Relaxed surfaces of ZrHfN2BrI (P21/m)

Miller indices refer to the conventional cell with roughly a = 7.3 Å, b = 4.1 Å, c = 9.6 Å, beta = 91.6°. A slab's termination, or an adsorbate's site, needn't be the most stable one. Unless it was free, the lattice is the bulk crystal's, which may come from another functional.

A (001) slab (4 Br, 4 Hf, 4 I, 8 N and 4 Zr atoms), relaxed in r2SCAN:
24
Lattice="4.1123 0 0 0 7.3142 0 0 0 30.9224" pbc="T T F"
I 3.084 2.743 7.497
Br 3.084 6.411 7.753
Hf 3.084 0.893 9.807
Zr 3.084 4.594 9.832
N 1.028 0.896 10.373
N 1.028 4.591 10.446
N 3.084 2.726 10.91
N 3.084 6.422 10.981
Zr 1.028 2.724 11.523
Hf 1.028 6.424 11.548
Br 1.028 0.904 13.605
I 1.028 4.577 13.857
I 3.084 2.473 17.066
Br 3.084 6.146 17.318
Hf 3.084 0.626 19.375
Zr 3.084 4.327 19.399
N 1.028 0.628 19.941
N 1.028 4.325 20.013
N 3.084 2.459 20.477
N 3.084 6.155 20.549
Zr 1.028 2.457 21.09
Hf 1.028 6.157 21.116
Br 1.028 0.639 23.169
I 1.028 4.308 23.426
